Relaxed point defects in Ca2BiSbCs2 (P4/nmm)

Each is one defect in a periodic cell, named by the atoms that it adds and removes. Nearby atoms may have rearranged, and its site needn't be the most stable one. Unless it was free, the lattice is the bulk crystal's, which may come from another functional.

Cs in place of one Bi atom (Bi7Ca16Cs17Sb8, charge +3, atomic moments summing to 0.2 μB), relaxed in r2SCAN+rVV10:
48
Lattice="10.8846 0 0 0 10.8846 0 0 0 17.6187" pbc="T T T"
Cs 1.362 1.365 0.97
Cs 6.804 1.365 0.985
Cs 1.361 6.806 0.975
Cs 6.799 6.805 1.027
Sb 4.036 4.037 2.685
Sb 9.51 4.044 2.672
Sb 4.036 9.582 2.677
Sb 9.51 9.574 2.682
Ca 4.184 1.367 4.217
Ca 9.375 1.368 4.197
Ca 1.33 4.185 4.168
Ca 4.054 6.81 4.211
Ca 9.47 6.808 4.161
Ca 1.332 9.432 4.167
Ca 6.771 4.083 4.279
Ca 6.769 9.534 4.278
Bi 6.72 6.808 5.922
Bi 1.344 6.809 5.976
Bi 6.797 1.365 6.114
Cs 4.198 4.273 7.637
Cs 9.35 4.765 7.574
Cs 9.349 8.871 7.556
Cs 4.205 9.331 7.641
Cs 9.729 1.372 8.69
Cs 1.533 6.806 10.061
Cs 6.78 6.792 10.138
Cs 6.429 1.352 10.161
Cs 1.991 1.355 10.309
Bi 9.638 4.062 11.417
Bi 9.634 9.537 11.409
Bi 4.199 4.101 11.613
Bi 4.197 9.491 11.61
Ca 9.633 1.354 13.204
Ca 9.635 6.799 13.179
Ca 1.44 4.092 13.252
Ca 6.948 4.071 13.257
Ca 4.19 6.795 13.329
Ca 1.438 9.502 13.252
Ca 6.948 9.518 13.254
Ca 4.221 1.354 13.411
Sb 1.442 1.354 14.813
Sb 1.423 6.797 14.838
Sb 6.96 6.795 14.84
Sb 6.968 1.35 14.856
Cs 4.165 4.094 16.4
Cs 9.613 4.076 16.393
Cs 4.164 9.502 16.396
Cs 9.613 9.522 16.398

Cs in place of one Bi atom (Bi7Ca16Cs17Sb8, charge +1, atomic moments summing to 0.2 μB), relaxed in r2SCAN+rVV10:
48
Lattice="10.8846 0 0 0 10.8846 0 0 0 17.6187" pbc="T T T"
Cs 1.357 1.354 1.035
Cs 6.776 1.36 1.09
Cs 1.35 6.811 1.092
Cs 6.776 6.806 1.084
Sb 9.465 4.069 2.617
Sb 4.035 4.034 2.686
Sb 9.488 9.547 2.668
Sb 4.025 9.568 2.684
Ca 9.481 6.795 4.125
Ca 9.563 1.382 4.226
Ca 1.29 3.963 4.232
Ca 6.763 4.047 4.249
Ca 4.015 6.802 4.198
Ca 6.757 9.561 4.26
Ca 1.319 9.659 4.311
Ca 3.936 1.351 4.356
Bi 1.322 6.781 5.909
Bi 6.709 6.801 5.895
Bi 6.812 1.365 6.069
Cs 9.366 4.713 7.498
Cs 9.403 8.907 7.48
Cs 4.136 4.223 7.561
Cs 4.158 9.344 7.595
Cs 9.776 1.365 8.604
Cs 1.54 6.827 9.988
Cs 6.429 1.352 10.077
Cs 6.786 6.803 10.066
Cs 2.022 1.352 10.225
Bi 9.648 4.077 11.421
Bi 9.641 9.529 11.419
Bi 4.224 4.117 11.614
Bi 4.221 9.491 11.63
Ca 9.648 1.359 13.187
Ca 1.458 4.094 13.241
Ca 9.648 6.803 13.188
Ca 1.453 9.513 13.248
Ca 6.965 4.082 13.261
Ca 4.21 6.801 13.339
Ca 6.965 9.52 13.268
Ca 4.228 1.362 13.399
Sb 1.451 1.361 14.811
Sb 6.979 1.361 14.867
Sb 1.44 6.802 14.853
Sb 6.974 6.799 14.855
Cs 9.627 4.077 16.428
Cs 4.166 9.512 16.445
Cs 9.626 9.531 16.443
Cs 4.167 4.094 16.452

Cs in place of one Bi atom (Bi7Ca16Cs17Sb8, charge -1, atomic moments summing to 0.2 μB), relaxed in r2SCAN+rVV10:
48
Lattice="10.8846 0 0 0 10.8846 0 0 0 17.6187" pbc="T T T"
Cs 1.357 1.279 1.067
Cs 6.808 1.377 1.149
Cs 1.374 6.92 1.127
Cs 6.803 6.856 1.105
Sb 4.145 4.148 2.47
Sb 9.521 4.146 2.461
Sb 4.039 9.599 2.739
Sb 9.58 9.575 2.73
Ca 1.395 4.081 4.053
Ca 6.84 4.097 4.107
Ca 4.043 6.801 4.229
Ca 9.601 6.783 4.226
Ca 6.806 9.626 4.247
Ca 9.679 1.486 4.3
Ca 3.995 1.503 4.395
Ca 1.373 9.665 4.55
Bi 6.828 6.86 5.85
Bi 6.894 1.434 5.983
Bi 1.379 6.706 6.042
Cs 1.328 2.821 7.509
Cs 4.63 4.305 7.6
Cs 8.976 4.337 7.611
Cs 4.233 9.329 7.619
Cs 9.351 9.367 7.609
Cs 6.753 1.242 9.945
Cs 1.357 6.775 9.948
Cs 6.8 6.833 10.083
Cs 1.35 0.937 10.448
Bi 4.071 3.987 11.469
Bi 9.519 3.983 11.47
Bi 4.092 9.405 11.584
Bi 9.485 9.4 11.604
Ca 1.351 3.996 13.204
Ca 6.797 3.991 13.206
Ca 4.094 1.274 13.255
Ca 9.481 1.282 13.257
Ca 4.078 6.692 13.258
Ca 9.513 6.678 13.262
Ca 1.356 9.382 13.323
Ca 6.782 9.428 13.314
Sb 1.349 1.264 14.795
Sb 6.785 1.289 14.882
Sb 1.355 6.68 14.881
Sb 6.795 6.687 14.859
Cs 4.067 4.006 16.36
Cs 9.52 4.012 16.378
Cs 9.498 9.443 16.471
Cs 4.083 9.459 16.485

Cs in place of one Ca atom (Bi8Ca15Cs17Sb8, charge -1), relaxed in r2SCAN+rVV10:
48
Lattice="10.8846 0 0 0 10.8846 0 0 0 17.6187" pbc="T T T"
Cs 1.353 6.798 1.141
Cs 6.814 6.81 1.143
Cs 1.443 1.358 1.185
Cs 6.725 1.363 1.183
Sb 4.089 4.324 2.524
Sb 4.081 9.284 2.532
Sb 9.53 4.077 2.733
Sb 9.524 9.531 2.728
Ca 1.392 4.06 4.346
Ca 6.784 4.066 4.344
Ca 4.088 6.801 4.328
Ca 9.528 6.806 4.346
Ca 1.385 9.544 4.343
Ca 6.784 9.546 4.349
Cs 4.088 1.364 4.35
Ca 9.53 1.359 4.383
Bi 1.37 6.801 6.067
Bi 6.804 6.805 6.07
Bi 1.137 1.357 6.261
Bi 7.04 1.364 6.263
Cs 4.091 4.01 7.584
Cs 9.531 4.109 7.63
Cs 9.53 9.495 7.628
Cs 4.084 9.596 7.587
Cs 1.349 6.802 9.988
Cs 6.815 6.805 9.986
Cs 1.319 1.363 10.06
Cs 6.842 1.36 10.066
Bi 4.082 4.078 11.542
Bi 4.082 9.528 11.537
Bi 9.524 4.081 11.571
Bi 9.524 9.524 11.576
Ca 4.08 6.804 13.243
Ca 4.083 1.357 13.271
Ca 9.523 1.362 13.293
Ca 1.36 4.081 13.271
Ca 6.805 4.078 13.27
Ca 9.526 6.8 13.271
Ca 1.364 9.524 13.27
Ca 6.8 9.528 13.27
Sb 1.363 1.359 14.899
Sb 6.802 1.36 14.903
Sb 1.362 6.802 14.871
Sb 6.802 6.803 14.866
Cs 4.083 4.125 16.395
Cs 4.083 9.475 16.39
Cs 9.525 4.095 16.486
Cs 9.526 9.506 16.489

Ca in place of one Sb atom (Bi8Ca17Cs16Sb7, charge +1, atomic moments summing to 0.5 μB), relaxed in r2SCAN+rVV10:
48
Lattice="10.8846 0 0 0 10.8846 0 0 0 17.6187" pbc="T T T"
Cs 6.82 1.363 1.163
Cs 1.362 6.823 1.164
Cs 6.791 6.794 1.282
Cs 1.362 1.361 1.63
Sb 4.088 4.089 2.757
Sb 9.527 4.091 2.768
Sb 4.088 9.529 2.766
Sb 9.525 9.527 2.772
Ca 4.117 1.367 4.398
Ca 9.496 1.367 4.4
Ca 1.366 4.119 4.398
Ca 6.807 4.088 4.385
Ca 4.086 6.808 4.384
Ca 9.527 6.809 4.383
Ca 1.365 9.498 4.401
Ca 6.808 9.528 4.383
Bi 1.364 1.365 6.043
Bi 6.808 1.365 6.094
Bi 1.365 6.808 6.095
Bi 6.807 6.809 6.078
Cs 4.084 4.086 7.588
Cs 9.526 4.09 7.554
Cs 4.092 9.524 7.554
Cs 9.522 9.524 7.613
Cs 1.332 1.329 9.903
Cs 6.796 1.351 9.915
Cs 1.346 6.803 9.915
Cs 6.799 6.801 9.942
Bi 9.426 4.125 11.432
Bi 4.122 9.428 11.435
Bi 4.052 4.052 11.473
Bi 9.558 9.558 11.578
Ca 4.15 1.283 13.034
Ca 1.282 4.151 13.031
Ca 9.379 1.441 13.141
Ca 1.44 9.381 13.145
Ca 6.746 4.077 13.213
Ca 4.076 6.745 13.213
Ca 9.498 6.797 13.231
Ca 6.798 9.498 13.231
Sb 6.724 1.35 14.86
Sb 1.35 6.722 14.859
Sb 6.779 6.778 14.863
Ca 1.321 1.326 15.455
Cs 4.271 4.27 16.512
Cs 9.283 4.287 16.54
Cs 4.288 9.283 16.539
Cs 9.29 9.285 16.541

Ca in place of one Sb atom (Bi8Ca17Cs16Sb7, charge +3), loosely relaxed in r2SCAN+rVV10:
48
Lattice="10.8846 0 0 0 10.8846 0 0 0 17.6187" pbc="T T T"
Cs 6.811 1.375 1.271
Cs 1.371 6.814 1.273
Cs 6.752 6.758 1.367
Cs 1.394 1.39 1.505
Sb 4.082 4.083 2.768
Sb 9.527 4.085 2.772
Sb 4.084 9.53 2.767
Sb 9.533 9.534 2.793
Ca 4.099 1.363 4.387
Ca 9.518 1.368 4.391
Ca 1.361 4.102 4.387
Ca 6.805 4.088 4.386
Ca 4.084 6.807 4.385
Ca 9.52 6.806 4.382
Ca 1.367 9.519 4.391
Ca 6.805 9.522 4.381
Bi 6.806 1.361 6.049
Bi 1.368 1.369 6.057
Bi 1.361 6.808 6.051
Bi 6.802 6.806 6.086
Cs 4.089 4.096 7.543
Cs 9.516 4.073 7.528
Cs 4.076 9.51 7.527
Cs 9.533 9.536 7.564
Cs 6.679 1.401 9.769
Cs 1.395 6.693 9.773
Cs 1.414 1.403 9.869
Cs 6.821 6.816 9.917
Bi 9.535 4.24 11.494
Bi 4.24 9.533 11.494
Bi 4.084 4.077 11.591
Bi 9.564 9.555 11.597
Ca 9.052 1.476 12.708
Ca 1.482 9.068 12.736
Ca 4.332 1.35 13.134
Ca 1.356 4.333 13.125
Ca 6.808 4.177 13.316
Ca 4.179 6.804 13.313
Ca 9.487 6.844 13.363
Ca 6.847 9.481 13.36
Sb 6.922 1.381 14.932
Sb 1.386 6.909 14.934
Ca 0.756 0.804 15.027
Sb 6.801 6.799 14.998
Cs 4.192 4.195 16.598
Cs 9.345 4.273 16.636
Cs 4.267 9.345 16.632
Cs 9.198 9.19 16.729

Ca in place of one Sb atom (Bi8Ca17Cs16Sb7, charge -1, atomic moments summing to 0.4 μB), relaxed in r2SCAN+rVV10:
48
Lattice="10.8846 0 0 0 10.8846 0 0 0 17.6187" pbc="T T T"
Cs 6.795 1.355 1.065
Cs 1.364 6.806 1.065
Cs 6.804 6.801 1.205
Cs 1.354 1.365 1.741
Sb 4.098 4.096 2.784
Sb 9.508 4.096 2.78
Sb 4.098 9.507 2.779
Sb 9.508 9.506 2.783
Ca 4.118 1.358 4.391
Ca 9.488 1.358 4.39
Ca 1.362 4.117 4.391
Ca 6.804 4.083 4.388
Ca 4.087 6.802 4.389
Ca 9.522 6.8 4.388
Ca 1.362 9.487 4.39
Ca 6.803 9.517 4.389
Bi 1.361 1.359 6.048
Bi 6.805 1.357 6.102
Bi 1.363 6.801 6.102
Bi 6.805 6.8 6.082
Cs 4.084 4.076 7.592
Cs 9.522 4.083 7.59
Cs 4.084 9.521 7.593
Cs 9.529 9.521 7.593
Cs 1.357 1.362 9.964
Cs 6.802 1.358 9.993
Cs 1.36 6.802 9.991
Cs 6.798 6.806 9.958
Bi 4.107 4.108 11.419
Bi 9.483 4.12 11.404
Bi 4.122 9.482 11.412
Bi 9.495 9.497 11.421
Ca 4.051 1.346 13.124
Ca 9.554 1.376 13.126
Ca 1.344 4.051 13.123
Ca 1.374 9.552 13.122
Ca 6.803 4.064 13.159
Ca 4.066 6.8 13.164
Ca 9.538 6.8 13.16
Ca 6.803 9.538 13.166
Sb 6.803 1.36 14.788
Sb 1.359 6.801 14.787
Sb 6.805 6.797 14.803
Ca 1.364 1.362 15.557
Cs 9.353 4.248 16.463
Cs 4.29 4.279 16.472
Cs 4.255 9.347 16.459
Cs 9.326 9.313 16.47

Ca in place of one Sb atom (Bi8Ca17Cs16Sb7, charge -3), relaxed in r2SCAN+rVV10:
48
Lattice="10.8846 0 0 0 10.8846 0 0 0 17.6187" pbc="T T T"
Cs 6.794 1.355 0.973
Cs 1.364 6.807 0.973
Cs 6.806 6.799 1.116
Cs 1.366 1.355 1.629
Sb 4.117 4.1 2.799
Sb 9.501 4.105 2.801
Sb 4.114 9.492 2.808
Sb 9.506 9.489 2.799
Ca 4.116 1.356 4.374
Ca 9.499 1.356 4.359
Ca 1.365 4.106 4.36
Ca 6.815 4.084 4.392
Ca 4.094 6.798 4.393
Ca 9.522 6.791 4.393
Ca 1.365 9.489 4.374
Ca 6.808 9.511 4.393
Bi 1.362 1.359 6.041
Bi 6.813 1.354 6.104
Bi 1.367 6.793 6.104
Bi 6.806 6.8 6.1
Cs 4.088 4.068 7.589
Cs 9.524 4.082 7.581
Cs 4.08 9.525 7.579
Cs 9.539 9.519 7.589
Cs 1.35 1.368 9.998
Cs 6.807 1.353 10.045
Cs 1.365 6.798 10.044
Cs 6.801 6.804 9.986
Bi 4.103 4.115 11.398
Bi 9.5 4.103 11.389
Bi 4.1 9.503 11.391
Bi 9.488 9.5 11.399
Ca 6.808 4.051 13.143
Ca 4.046 6.814 13.147
Ca 9.55 6.794 13.144
Ca 6.789 9.556 13.147
Ca 4.006 1.356 13.202
Ca 9.587 1.375 13.218
Ca 1.343 4.016 13.217
Ca 1.362 9.597 13.204
Sb 6.793 1.362 14.738
Sb 1.356 6.807 14.739
Sb 6.8 6.801 14.73
Ca 1.356 1.365 15.684
Cs 4.312 4.306 16.474
Cs 9.322 4.279 16.507
Cs 4.268 9.334 16.491
Cs 9.299 9.292 16.473

Ca in place of one Sb atom (Bi8Ca17Cs16Sb7, charge +2, atomic moments summing to 0.3 μB), relaxed in r2SCAN+rVV10:
48
Lattice="10.8846 0 0 0 10.8846 0 0 0 17.6187" pbc="T T T"
Cs 6.806 1.369 1.215
Cs 1.364 6.809 1.215
Cs 6.766 6.769 1.312
Cs 1.396 1.39 1.619
Sb 4.083 4.086 2.749
Sb 9.531 9.534 2.745
Sb 9.528 4.085 2.755
Sb 4.082 9.531 2.754
Ca 4.111 1.366 4.393
Ca 9.503 1.364 4.385
Ca 1.364 4.114 4.392
Ca 6.804 4.087 4.378
Ca 4.082 6.806 4.377
Ca 9.521 6.811 4.366
Ca 1.361 9.507 4.387
Ca 6.809 9.526 4.365
Bi 1.364 1.368 6.036
Bi 6.807 1.362 6.075
Bi 1.359 6.81 6.075
Bi 6.804 6.811 6.067
Cs 9.517 4.084 7.531
Cs 4.087 9.516 7.537
Cs 4.087 4.094 7.591
Cs 9.528 9.535 7.582
Cs 1.385 1.37 9.86
Cs 6.749 1.373 9.86
Cs 1.365 6.762 9.859
Cs 6.807 6.816 9.917
Bi 9.446 4.193 11.421
Bi 4.183 9.456 11.439
Bi 3.998 3.99 11.61
Bi 9.588 9.582 11.566
Ca 9.29 1.484 12.975
Ca 1.482 9.285 13.002
Ca 1.235 4.242 13.128
Ca 4.249 1.238 13.159
Ca 6.766 4.111 13.247
Ca 4.11 6.76 13.248
Ca 9.482 6.835 13.25
Ca 6.841 9.485 13.254
Sb 6.851 1.35 14.905
Sb 1.347 6.825 14.901
Sb 6.786 6.784 14.899
Ca 1.124 1.144 15.385
Cs 4.225 4.222 16.537
Cs 9.297 4.299 16.568
Cs 9.233 9.225 16.592
Cs 4.303 9.289 16.57

Ca in place of one Sb atom (Bi8Ca17Cs16Sb7, charge -2, atomic moments summing to 0.3 μB), relaxed in r2SCAN+rVV10:
48
Lattice="10.8846 0 0 0 10.8846 0 0 0 17.6187" pbc="T T T"
Cs 6.804 1.352 0.997
Cs 1.364 6.804 1.028
Cs 6.805 6.799 1.172
Cs 1.365 1.359 1.593
Sb 4.105 4.109 2.793
Sb 9.502 4.11 2.794
Sb 4.11 9.493 2.796
Sb 9.506 9.49 2.793
Ca 4.111 1.36 4.361
Ca 9.498 1.356 4.357
Ca 1.364 4.105 4.371
Ca 6.803 4.088 4.388
Ca 4.091 6.799 4.397
Ca 9.519 6.801 4.399
Ca 1.362 9.495 4.371
Ca 6.808 9.509 4.389
Bi 1.36 1.357 6.044
Bi 6.807 1.355 6.095
Bi 1.364 6.799 6.106
Bi 6.804 6.799 6.101
Cs 4.082 4.075 7.582
Cs 9.523 4.081 7.584
Cs 4.079 9.524 7.59
Cs 9.535 9.52 7.587
Cs 1.356 1.363 9.963
Cs 6.802 1.355 10.008
Cs 1.361 6.796 10.02
Cs 6.797 6.806 9.974
Bi 4.091 4.109 11.408
Bi 9.505 4.115 11.402
Bi 4.098 9.495 11.425
Bi 9.508 9.499 11.418
Ca 6.803 4.062 13.146
Ca 4.045 1.365 13.162
Ca 9.553 1.378 13.157
Ca 1.348 3.985 13.221
Ca 4.06 6.797 13.165
Ca 9.544 6.797 13.159
Ca 6.801 9.537 13.159
Ca 1.363 9.609 13.212
Sb 6.8 1.359 14.741
Sb 1.357 6.801 14.749
Sb 6.806 6.795 14.77
Ca 1.357 1.382 15.687
Cs 4.281 4.233 16.48
Cs 9.368 4.225 16.47
Cs 4.222 9.373 16.464
Cs 9.344 9.362 16.478

Ca in place of one Bi atom (Bi7Ca17Cs16Sb8, charge +1), relaxed in r2SCAN+rVV10:
48
Lattice="10.8846 0 0 0 10.8846 0 0 0 17.6187" pbc="T T T"
Cs 1.349 1.355 1.025
Cs 6.796 1.366 1.07
Cs 1.358 6.81 1.069
Cs 6.802 6.807 1.104
Sb 4.116 4.125 2.622
Sb 9.479 4.115 2.636
Sb 4.102 9.491 2.638
Sb 9.492 9.502 2.667
Ca 4.081 1.368 4.083
Ca 9.477 1.377 4.108
Ca 1.357 4.107 4.074
Ca 1.365 9.501 4.118
Ca 6.793 4.091 4.297
Ca 4.078 6.805 4.293
Ca 9.509 6.796 4.307
Ca 6.784 9.522 4.305
Bi 6.773 1.366 6.022
Bi 1.352 6.786 6.023
Bi 6.781 6.801 6.028
Ca 1.275 1.355 6.712
Cs 4.261 4.27 7.69
Cs 4.29 9.307 7.73
Cs 9.262 9.27 7.743
Cs 9.258 4.342 7.754
Cs 6.816 1.362 10.035
Cs 1.363 6.812 10.036
Cs 6.783 6.8 10.169
Cs 1.369 1.357 10.58
Bi 4.096 4.091 11.588
Bi 9.52 4.091 11.601
Bi 4.094 9.516 11.6
Bi 9.519 9.513 11.602
Ca 4.116 1.362 13.312
Ca 9.502 1.359 13.314
Ca 1.366 4.109 13.311
Ca 6.807 4.082 13.309
Ca 4.088 6.801 13.311
Ca 9.527 6.802 13.31
Ca 1.363 9.494 13.317
Ca 6.808 9.52 13.311
Sb 1.368 1.36 14.852
Sb 6.811 1.358 14.917
Sb 1.368 6.799 14.918
Sb 6.808 6.8 14.903
Cs 4.089 4.086 16.413
Cs 9.522 4.088 16.424
Cs 4.095 9.514 16.424
Cs 9.52 9.518 16.431

Ca in place of one Bi atom (Bi7Ca17Cs16Sb8, charge +3), loosely relaxed in r2SCAN+rVV10:
48
Lattice="10.8846 0 0 0 10.8846 0 0 0 17.6187" pbc="T T T"
Cs 6.714 1.364 0.95
Cs 1.404 1.355 1.005
Cs 1.365 6.809 0.962
Cs 6.807 6.799 1.063
Sb 4.113 4.06 2.731
Sb 9.527 4.13 2.676
Sb 4.115 9.536 2.723
Sb 9.535 9.477 2.693
Ca 9.182 1.363 3.887
Ca 1.374 4.358 4.065
Ca 1.383 9.253 4.081
Ca 4.323 1.354 4.202
Ca 6.823 4.138 4.372
Ca 4.137 6.801 4.359
Ca 9.477 6.8 4.382
Ca 6.822 9.466 4.37
Bi 6.926 1.36 6.106
Bi 1.363 6.797 6.111
Bi 6.788 6.802 6.113
Ca 0.929 1.375 6.469
Cs 4.261 4.26 7.761
Cs 9.254 4.378 7.821
Cs 9.267 9.239 7.802
Cs 4.273 9.334 7.772
Cs 6.814 1.363 10.119
Cs 1.368 6.803 10.121
Cs 6.772 6.806 10.214
Cs 1.399 1.358 10.434
Bi 4.086 4.08 11.579
Bi 9.534 4.077 11.586
Bi 4.084 9.528 11.579
Bi 9.533 9.527 11.58
Ca 4.107 1.361 13.301
Ca 9.515 1.359 13.298
Ca 1.367 4.1 13.3
Ca 6.808 4.083 13.289
Ca 4.086 6.803 13.29
Ca 9.528 6.804 13.288
Ca 1.365 9.505 13.3
Ca 6.809 9.524 13.287
Sb 1.369 1.36 14.861
Sb 6.809 1.36 14.872
Sb 1.367 6.803 14.876
Sb 6.806 6.806 14.887
Cs 4.083 4.098 16.398
Cs 9.526 4.075 16.385
Cs 4.089 9.507 16.394
Cs 9.521 9.529 16.392

Ca in place of one Bi atom (Bi7Ca17Cs16Sb8, charge -1, atomic moments summing to 0.4 μB), relaxed in r2SCAN+rVV10:
48
Lattice="10.8846 0 0 0 10.8846 0 0 0 17.6187" pbc="T T T"
Cs 1.36 1.364 1.099
Cs 6.801 6.807 1.127
Cs 6.803 1.36 1.155
Cs 1.363 6.805 1.156
Sb 4.112 4.112 2.607
Sb 9.491 4.117 2.593
Sb 4.12 9.491 2.602
Sb 9.497 9.497 2.606
Ca 4.026 1.353 4.226
Ca 9.583 1.372 4.222
Ca 1.352 4.027 4.222
Ca 6.808 4.061 4.248
Ca 9.549 6.801 4.248
Ca 1.372 9.583 4.226
Ca 4.062 6.805 4.252
Ca 6.805 9.547 4.252
Bi 6.807 1.363 5.981
Bi 1.362 6.801 5.981
Bi 6.808 6.801 5.965
Ca 1.362 1.359 6.711
Cs 9.357 4.25 7.625
Cs 4.277 4.269 7.618
Cs 4.257 9.349 7.619
Cs 9.344 9.338 7.617
Cs 6.795 1.358 9.936
Cs 1.362 6.811 9.936
Cs 6.804 6.804 10.062
Cs 1.356 1.365 10.578
Bi 4.099 4.098 11.599
Bi 9.506 4.099 11.598
Bi 4.098 9.508 11.599
Bi 9.508 9.506 11.599
Ca 4.115 1.36 13.306
Ca 9.491 1.36 13.304
Ca 1.361 4.114 13.304
Ca 6.804 4.083 13.306
Ca 4.089 6.802 13.306
Ca 9.522 6.802 13.307
Ca 1.361 9.49 13.306
Ca 6.803 9.517 13.307
Sb 1.36 1.36 14.854
Sb 6.806 1.356 14.923
Sb 1.366 6.799 14.924
Sb 6.806 6.799 14.902
Cs 4.087 4.081 16.447
Cs 9.52 4.087 16.445
Cs 4.087 9.519 16.449
Cs 9.525 9.519 16.448

Ca in place of one Bi atom (Bi7Ca17Cs16Sb8, charge -3), loosely relaxed in r2SCAN+rVV10:
48
Lattice="10.8846 0 0 0 10.8846 0 0 0 17.6187" pbc="T T T"
Cs 1.351 1.37 1.121
Cs 6.8 6.808 1.132
Cs 6.812 1.349 1.182
Cs 1.374 6.797 1.183
Sb 4.107 4.125 2.584
Sb 9.515 4.094 2.581
Sb 4.094 9.516 2.578
Sb 9.485 9.502 2.587
Ca 6.819 4.062 4.224
Ca 4.054 6.826 4.231
Ca 9.547 6.79 4.224
Ca 6.782 9.555 4.231
Ca 3.982 1.367 4.288
Ca 9.62 1.367 4.305
Ca 1.358 3.989 4.301
Ca 1.359 9.628 4.292
Bi 6.799 1.37 5.93
Bi 1.354 6.809 5.929
Bi 6.804 6.805 5.921
Ca 1.366 1.364 6.756
Cs 4.297 4.291 7.618
Cs 9.35 4.258 7.635
Cs 9.321 9.315 7.616
Cs 4.254 9.352 7.628
Cs 6.798 1.355 9.87
Cs 1.366 6.805 9.87
Cs 6.804 6.805 10.004
Cs 1.372 1.347 10.507
Bi 4.109 4.099 11.62
Bi 9.502 4.103 11.596
Bi 4.114 9.492 11.621
Bi 9.506 9.496 11.62
Ca 4.112 1.357 13.307
Ca 9.501 1.363 13.296
Ca 1.358 4.104 13.295
Ca 6.818 4.086 13.313
Ca 4.096 6.801 13.325
Ca 9.52 6.787 13.314
Ca 1.364 9.493 13.308
Ca 6.805 9.51 13.325
Sb 1.36 1.361 14.867
Sb 6.81 1.36 14.934
Sb 1.362 6.795 14.935
Sb 6.811 6.795 14.933
Cs 4.097 4.079 16.434
Cs 4.081 9.525 16.447
Cs 9.527 9.509 16.435
Cs 9.51 4.096 16.452

Ca in place of one Bi atom (Bi7Ca17Cs16Sb8, charge +2, atomic moments summing to 0.2 μB), relaxed in r2SCAN+rVV10:
48
Lattice="10.8846 0 0 0 10.8846 0 0 0 17.6187" pbc="T T T"
Cs 1.354 1.354 1.013
Cs 6.786 1.366 1.021
Cs 1.352 6.811 1.022
Cs 6.796 6.805 1.081
Sb 4.09 4.097 2.669
Sb 9.489 4.105 2.656
Sb 4.083 9.512 2.671
Sb 9.498 9.507 2.678
Ca 4.199 1.362 4.111
Ca 9.368 1.369 4.082
Ca 1.344 4.216 4.083
Ca 1.35 9.384 4.11
Ca 6.791 4.109 4.316
Ca 4.093 6.803 4.316
Ca 9.486 6.798 4.318
Ca 6.787 9.501 4.319
Bi 6.786 6.803 6.047
Bi 6.8 1.363 6.055
Bi 1.347 6.789 6.056
Ca 1.297 1.372 6.668
Cs 4.296 4.304 7.739
Cs 9.27 9.276 7.748
Cs 9.255 4.341 7.765
Cs 4.309 9.286 7.759
Cs 6.804 1.362 10.075
Cs 1.361 6.806 10.075
Cs 6.792 6.803 10.192
Cs 1.373 1.356 10.527
Bi 4.088 4.084 11.583
Bi 9.525 4.083 11.583
Bi 4.086 9.522 11.587
Bi 9.523 9.52 11.581
Ca 4.11 1.361 13.309
Ca 9.504 1.359 13.304
Ca 1.363 4.104 13.304
Ca 6.807 4.085 13.299
Ca 4.091 6.802 13.3
Ca 9.523 6.802 13.296
Ca 1.361 9.5 13.307
Ca 6.807 9.519 13.298
Sb 1.364 1.36 14.849
Sb 6.81 1.359 14.893
Sb 1.365 6.801 14.89
Sb 6.808 6.802 14.901
Cs 4.085 4.087 16.412
Cs 9.522 4.085 16.408
Cs 4.091 9.516 16.411
Cs 9.518 9.52 16.416

Ca in place of one Cs atom (Bi8Ca17Cs15Sb8, charge +1), relaxed in r2SCAN+rVV10:
48
Lattice="10.8846 0 0 0 10.8846 0 0 0 17.6187" pbc="T T T"
Cs 1.359 1.36 1.096
Cs 6.801 1.361 1.207
Cs 1.359 6.803 1.207
Cs 6.799 6.803 1.161
Sb 4.082 4.082 2.717
Sb 9.522 4.081 2.717
Sb 4.081 9.522 2.715
Sb 9.523 9.524 2.718
Ca 4.073 1.358 4.342
Ca 9.53 1.36 4.343
Ca 1.36 4.073 4.342
Ca 1.361 9.531 4.342
Ca 6.802 4.083 4.36
Ca 4.082 6.802 4.36
Ca 9.521 6.801 4.359
Ca 6.801 9.521 4.359
Bi 6.802 1.359 6.041
Bi 1.359 6.801 6.041
Bi 1.36 1.359 6.144
Bi 6.803 6.801 6.066
Cs 4.011 4.011 7.567
Cs 9.59 4.014 7.567
Cs 4.017 9.587 7.563
Cs 9.592 9.591 7.568
Cs 6.799 1.362 9.898
Cs 1.355 6.805 9.898
Cs 6.796 6.802 9.898
Ca 1.359 1.36 10.912
Bi 3.951 3.955 11.495
Bi 9.648 3.956 11.492
Bi 3.95 9.653 11.493
Bi 9.649 9.653 11.495
Ca 6.801 4.035 13.157
Ca 4.032 6.803 13.157
Ca 9.569 6.803 13.156
Ca 6.8 9.572 13.156
Ca 4.134 1.362 13.365
Ca 9.467 1.362 13.366
Ca 1.357 4.135 13.364
Ca 1.357 9.469 13.367
Sb 6.801 6.804 14.676
Sb 1.359 1.36 14.772
Sb 6.799 1.361 14.926
Sb 1.358 6.801 14.925
Cs 4.133 4.133 16.482
Cs 9.471 4.133 16.48
Cs 4.132 9.473 16.482
Cs 9.47 9.471 16.482
